Relaxed surfaces of CaZr3C2N2 (R-3m)

Miller indices refer to the conventional cell with roughly a = 3.3 Å, c = 32.9 Å. A slab's termination, or an adsorbate's site, needn't be the most stable one. Unless it was free, the lattice is the bulk crystal's, which may come from another functional.

A (01-18) slab (8 C, 4 Ca, 8 N and 12 Zr atoms), relaxed in RPBE:
32
Lattice="3.3407 0 0 0 13.5654 0 0 0 22.4073" pbc="T T F"
Ca 1.67 5.354 7.517
N 0 3.403 7.591
C 0 0.198 7.688
C 0 10.45 7.704
Zr 1.67 12.15 7.743
Zr 1.67 1.959 7.754
N 0 7.248 7.768
Zr 1.67 8.801 7.784
N 1.67 1.843 9.88
Zr 0 0.266 10.025
Ca 0 3.719 10.009
Zr 0 7.083 9.998
C 1.67 8.803 10.008
Zr 0 10.493 10.046
C 1.67 12.172 10.007
N 1.67 5.57 10.116
N 0 0.17 12.292
Ca 1.67 2.021 12.399
Zr 1.67 5.474 12.383
C 0 7.133 12.4
Zr 1.67 8.812 12.361
C 0 10.502 12.399
Zr 1.67 12.222 12.409
N 0 3.897 12.528
Zr 0 10.504 14.623
N 1.67 12.057 14.639
Zr 0 3.781 14.653
C 1.67 5.542 14.719
Zr 0 7.156 14.664
C 1.67 8.856 14.703
N 1.67 2.337 14.816
Ca 0 0.386 14.89

A (01-18) slab with N added as an adsorbate (16 C, 8 Ca, 17 N and 24 Zr atoms), relaxed in RPBE with the first 32 atoms held:
65
Lattice="6.6815 0 0 0 13.5654 0 0 0 22.4073" pbc="T T F"
N 0 3.403 6.341
N 3.341 3.403 6.341
Ca 1.67 5.354 6.267
Ca 5.011 5.354 6.267
C 0 0.198 6.438
C 3.341 0.198 6.438
Zr 1.67 1.959 6.504
Zr 5.011 1.959 6.504
N 0 7.248 6.518
N 3.341 7.248 6.518
Zr 1.67 8.801 6.534
Zr 5.011 8.801 6.534
C 0 10.45 6.454
C 3.341 10.45 6.454
Zr 1.67 12.15 6.493
Zr 5.011 12.15 6.493
N 1.67 1.843 8.63
N 5.011 1.843 8.63
Zr 0 7.083 8.748
Zr 3.341 7.083 8.748
Zr 0 0.266 8.775
Zr 3.341 0.266 8.775
Ca 0 3.719 8.759
Ca 3.341 3.719 8.759
C 1.67 8.803 8.758
C 5.011 8.803 8.758
Zr 0 10.493 8.796
Zr 3.341 10.493 8.796
C 1.67 12.172 8.757
C 5.011 12.172 8.757
N 1.67 5.57 8.866
N 5.011 5.57 8.866
N 3.345 0.177 11.05
N 6.677 0.177 11.05
Ca 1.67 2.019 11.137
Ca 5.011 2.017 11.143
Zr 1.671 5.48 11.128
Zr 5.011 5.479 11.113
Zr 1.67 8.825 11.131
Zr 5.011 8.824 11.12
C 3.351 10.515 11.149
C 6.671 10.515 11.149
Zr 5.011 12.211 11.131
C 3.351 7.121 11.162
C 6.672 7.121 11.162
Zr 1.67 12.223 11.168
N 0.003 3.897 11.283
N 3.338 3.897 11.283
Zr 0.006 3.773 13.401
Zr 3.335 3.773 13.401
Zr 3.391 7.107 13.42
Zr 6.632 7.107 13.42
C 1.671 8.855 13.368
Zr 3.384 10.563 13.405
Zr 6.638 10.563 13.405
N 5.011 12.043 13.435
N 1.671 12.106 13.377
C 1.67 5.549 13.488
C 5.011 5.56 13.463
C 5.012 8.87 13.457
Ca 0.003 0.399 13.636
Ca 3.338 0.399 13.636
N 1.67 2.353 13.561
N 5.011 2.357 13.574
N 1.673 9.206 14.606
